Relaxed structures from a DFT study of the gas-phase oxidative addition Ir(MeCp) + HCl → IrH(MeCp)Cl

They can include metastable forms and fragments. Learned potentials proposed many of the starting structures.

A free molecule (6 C, 1 Cl, 8 H and 1 Ir atoms, singlet), relaxed in ωB97X-D3(BJ):
16
pbc="F F F"
Ir -0.248 1.063 0.866
C 0.582 0.108 -2.063
H -0.227 0.7 -2.515
H 1.5 0.711 -2.068
H 0.746 -0.787 -2.686
C 0.223 -0.297 -0.667
C -1.107 -0.712 -0.221
H -2.011 -0.676 -0.829
C -1.031 -1.022 1.138
H -1.865 -1.276 1.791
C 0.352 -0.834 1.569
H 0.728 -1.008 2.577
C 1.139 -0.496 0.425
H 2.216 -0.339 0.397
Cl -1.83 2.665 1.121
H 0.835 2.201 1.165

The reactants' complex (6 C, 1 Cl, 8 H and 1 Ir atoms, triplet), relaxed in ωB97X-D3(BJ):
16
pbc="F F F"
Ir 0.634 -0.734 -1.117
C 0.13 1.81 1.135
H 0.068 2.577 0.349
H -0.511 2.134 1.972
H 1.167 1.775 1.501
C -0.305 0.47 0.616
C -1.278 0.24 -0.407
H -1.827 1.012 -0.945
C -1.413 -1.179 -0.591
H -2.115 -1.676 -1.259
C -0.526 -1.828 0.343
H -0.437 -2.902 0.502
C 0.148 -0.802 1.091
H 0.872 -0.96 1.89
Cl 2.47 0.404 -2.063
H 2.922 -0.34 -3.015
